Relaxed surfaces of Ca2Bi (I4/mmm)

Miller indices refer to the conventional cell with roughly a = 4.9 Å, c = 17.0 Å. A slab's termination, or an adsorbate's site, needn't be the most stable one. Unless it was free, the lattice is the bulk crystal's, which may come from another functional.

A (001) slab (4 Bi and 8 Ca atoms), relaxed in r2SCAN+rVV10:
12
Lattice="4.8114 0 0 0 4.8114 0 0 0 29.3454" pbc="T T F"
Ca 0 0 7.621
Bi 2.406 2.406 8.073
Ca 2.406 0 10.436
Ca 0 2.406 10.436
Bi 2.406 2.406 12.753
Ca 0 0 13.39
Ca 2.406 2.406 15.955
Bi 0 0 16.593
Ca 2.406 0 18.909
Ca 0 2.406 18.909
Bi 0 0 21.273
Ca 2.406 2.406 21.724

A (112) slab (10 Bi and 20 Ca atoms), relaxed in r2SCAN+rVV10:
30
Lattice="6.8044 0 0 0 9.1048 0 0 0 29.0762" pbc="T T F"
Bi 0 0.772 7.598
Ca 3.402 1.434 7.955
Ca 1.7 7.237 8.108
Ca 5.104 7.237 8.108
Ca 0 3.65 8.885
Bi 3.402 4.46 8.881
Bi 3.402 8.663 10.665
Ca 0 0.166 10.9
Ca 1.715 5.915 11.346
Ca 5.089 5.915 11.346
Ca 3.402 2.561 11.891
Bi 0 3.144 12.135
Bi 0 7.423 13.795
Ca 3.402 8.015 14.054
Ca 1.701 4.655 14.538
Ca 5.103 4.655 14.538
Ca 0 1.295 15.022
Bi 3.402 1.887 15.282
Bi 3.402 6.167 16.941
Ca 0 6.749 17.185
Ca 1.687 3.395 17.73
Ca 5.118 3.395 17.73
Ca 3.402 0.04 18.176
Bi 0 0.647 18.411
Bi 0 4.851 20.195
Ca 3.402 5.66 20.191
Ca 1.702 2.074 20.968
Ca 5.102 2.074 20.968
Ca 0 7.876 21.121
Bi 3.402 8.539 21.478

A (101) slab (12 Bi and 24 Ca atoms), relaxed in r2SCAN+rVV10:
36
Lattice="4.8114 0 0 0 17.5625 0 0 0 28.9021" pbc="T T F"
Ca 2.406 17.396 7.278
Ca 0 2.748 8.676
Ca 2.406 11.747 8.885
Bi 0 5.766 9.309
Bi 2.406 14.734 9.266
Ca 2.406 7.835 9.442
Ca 0 16.796 9.764
Bi 0 10.271 10.261
Bi 2.406 1.481 10.427
Ca 2.406 4.623 11.342
Ca 0 13.452 11.437
Ca 0 7.439 12.015
Ca 2.406 16.245 12.16
Ca 2.406 10.24 12.884
Ca 0 1.483 12.961
Bi 0 4.577 13.84
Bi 2.406 13.33 13.882
Ca 2.406 6.801 14.405
Ca 0 15.588 14.497
Bi 0 9.06 15.02
Bi 2.406 0.25 15.062
Ca 2.406 3.344 15.941
Ca 0 12.149 16.018
Ca 0 6.144 16.742
Ca 2.406 14.951 16.887
Ca 2.406 8.937 17.465
Ca 0 0.204 17.56
Bi 0 3.345 18.475
Bi 2.406 12.119 18.641
Ca 2.406 5.593 19.138
Ca 0 14.554 19.461
Bi 0 7.656 19.636
Bi 2.406 16.623 19.593
Ca 0 10.642 20.017
Ca 2.406 2.079 20.226
Ca 0 4.994 21.624
